Relaxed structures from a DFT study of the aqueous equilibrium [Cu(H2O)6]²⁺ + NO2⁻ ⇌ [Cu(NO2)(H2O)5]⁺ + H2O; ligand, in any protonation state: nitrite

They can include metastable forms and fragments. Learned potentials proposed many of the starting structures.

A dissolved species (1 Cu, 10 H, 1 N and 7 O atoms, charge +1, doublet), relaxed in B3LYP-D4 in a continuum of water:
19
pbc="F F F"
Cu -0.094 0.039 -0.122
O 0.29 -0.227 2.685
N 0.241 -0.894 1.649
O 0.393 -2.116 1.677
O -0.407 0.93 -1.925
O -0.11 -1.812 -1.046
O 2.174 0.349 -0.516
O -0.169 1.845 0.885
O -2.39 -0.124 0.114
H 2.69 0.414 0.303
H -2.712 0.317 0.916
H 0.179 -2.451 -0.365
H 0.23 1.637 -2.121
H 0.524 2.466 0.604
H -1.284 1.345 -1.99
H 2.563 -0.404 -0.99
H 0.037 1.619 1.814
H 0.529 -1.89 -1.774
H -2.686 -1.044 0.203

A dissolved species (1 Cu, 8 H, 1 N and 6 O atoms, charge +1, doublet), relaxed in B3LYP-D4 in a continuum of water:
16
pbc="F F F"
Cu -0.405 -0.059 -0.141
O 0.314 -2.8 0.085
N 0.404 -1.841 -0.682
O 1.002 -1.934 -1.754
O -0.023 0.632 -2.002
O -1.291 -0.988 1.418
O -1.51 1.597 0.235
O 1.399 0.697 0.95
H 0.432 1.491 -2.031
H 0.577 -0.012 -2.429
H -0.886 -1.877 1.478
H -1.14 -0.561 2.279
H -1.168 2.419 -0.155
H -1.64 1.788 1.179
H 1.849 1.422 0.487
H 2.086 0.025 1.084

A dissolved species (1 Cu, 6 H, 1 N and 5 O atoms, charge +1, doublet), relaxed in B3LYP-D4 in a continuum of water:
13
pbc="F F F"
Cu 0.038 0.077 0.041
O -0.975 -1.043 -2.36
N -0.28 -1.327 -1.387
O 0.226 -2.439 -1.254
O -1.261 1.266 -0.866
O 1.321 -1.142 0.926
O 0.418 1.51 1.381
H 1.237 -1.232 1.891
H -1.476 0.891 -1.743
H 0.82 1.221 2.218
H -0.966 2.182 -1.013
H 1.235 -2.037 0.543
H -0.336 2.075 1.624

A dissolved species (1 Cu, 10 H, 1 N and 7 O atoms, charge +1, doublet), relaxed in B3LYP-D4 in a continuum of water:
19
pbc="F F F"
Cu 0 -0.015 -0.041
O -2.579 1.179 -0.201
N -1.555 1 -0.862
O -1.463 1.428 -2.014
O 0.852 1.982 0.801
O -0.87 -1.999 -0.882
O 1.574 -1.05 0.739
O 1.081 0.317 -1.767
O -1.126 -0.294 1.665
H 1.372 -0.501 -2.204
H 2.222 -0.468 1.171
H 0.932 1.985 1.768
H -0.251 -2.447 -1.481
H -1.944 0.22 1.514
H -0.717 0.085 2.462
H 1.311 -1.692 1.42
H 0.456 0.744 -2.386
H -1.044 -2.648 -0.181
H 1.747 2.174 0.48

A dissolved species with 12 outer waters (1 Cu, 34 H, 1 N and 19 O atoms, charge +1, doublet), relaxed in B3LYP-D4 in a continuum of water:
55
pbc="F F F"
Cu 0.36 -0.74 -0.384
O 1.337 -1.58 2.185
N 1.265 -1.976 1
O 1.719 -3.071 0.704
O -0.523 0.628 -1.583
O 0.708 -2.393 -2.244
O 2.138 0.03 -0.926
O -0.004 0.754 1.491
O -1.335 -1.782 -0.127
H 2.677 0.49 -0.215
H -1.776 -1.784 0.772
H 0.483 -3.265 -1.885
H -0.044 1.495 -1.601
H 0.498 1.6 1.407
H -1.445 0.853 -1.28
H 2.719 -0.654 -1.334
H 0.5 0.182 2.1
H 1.683 -2.404 -2.357
H -2.049 -1.616 -0.791
O 1.339 3.08 1.019
H 1.169 3.889 1.524
H 1.017 3.25 0.098
O -2.592 -1.793 2.212
H -2.725 -0.822 2.282
H -1.942 -2.028 2.915
O -2.657 0.946 1.867
H -1.665 0.972 1.819
H -2.921 1.655 2.473
O 3.746 -0.297 3.069
H 3.597 0.113 3.935
H 2.95 -0.84 2.91
O 0.375 3.184 -1.511
H -0.561 3.511 -1.593
H 0.868 3.579 -2.246
O -2.272 3.758 -1.562
H -2.642 2.862 -1.39
H -2.647 4.03 -2.413
O 3.462 -1.998 -2.213
H 3.991 -1.8 -3.002
H 4 -2.614 -1.689
O -3.051 1.19 -0.838
H -3.374 0.345 -1.216
H -3.036 1.084 0.144
O -3.221 -1.305 -2.046
H -3.87 -1.993 -2.258
H -2.582 -1.276 -2.804
O -1.126 -0.987 -3.785
H -0.909 -0.211 -3.228
H -0.494 -1.65 -3.429
O -0.638 -2.569 4.023
H 0.149 -2.287 3.517
H -0.603 -2.053 4.843
O 3.518 1.382 0.877
H 2.838 2.069 1.056
H 3.6 0.856 1.707
